Relaxed crystal structures

SrBe(CN2)2 (I-42d), relaxed in r2SCAN:
{"group": "I-42d", "cell": {"a": 7.644, "c": 6.708}, "sites": [["Be", "4a", 0, 0, 0], ["Sr", "4b", 0, 0, 0.5], ["C", "8d", 0.1651, 0.25, 0.125], ["N", "16e", 0.1627, 0.0913, 0.1502]]}

Sr2Si(CN2)4 (I-4), relaxed in r2SCAN:
{"group": "I-4", "cell": {"a": 7.904, "c": 6.926}, "sites": [["Si", "2a", 0, 0, 0], ["Sr", "2b", 0, 0, 0.5], ["Sr", "2d", 0, 0.5, 0.75], ["N", "8g", 0.1424, 0.1037, 0.1469], ["C", "8g", 0.1671, 0.2575, 0.0997], ["N", "8g", 0.1908, 0.3995, 0.0515]]}

SrZn(CN2)2 (I-42d), relaxed in r2SCAN:
{"group": "I-42d", "cell": {"a": 7.899, "c": 7.043}, "sites": [["Zn", "4a", 0, 0, 0], ["Sr", "4b", 0, 0, 0.5], ["C", "8d", 0.1855, 0.25, 0.125], ["N", "16e", 0.1844, 0.0979, 0.1619]]}

SrBe(CN2)2 (I4/mcm), relaxed in r2SCAN:
{"group": "I4/mcm", "cell": {"a": 6.548, "c": 9.189}, "sites": [["Sr", "4a", 0, 0, 0.25], ["Be", "4b", 0, 0.5, 0.25], ["C", "8h", 0.1462, 0.6462, 0], ["N", "16l", 0.1484, 0.6484, 0.1332]]}

SrBe(CN2)2 (Pbcn), relaxed in r2SCAN:
{"group": "Pbcn", "cell": {"a": 4.665, "b": 15.069, "c": 5.938}, "sites": [["Sr", "4c", 0, 0.3553, 0.25], ["Be", "4c", 0, 0.1363, 0.25], ["C", "4c", 0, 0.7037, 0.25], ["C", "4a", 0, 0, 0], ["N", "8d", 0.2708, 0.2034, 0.3493], ["N", "8d", 0.1201, 0.0715, 0.0275]]}
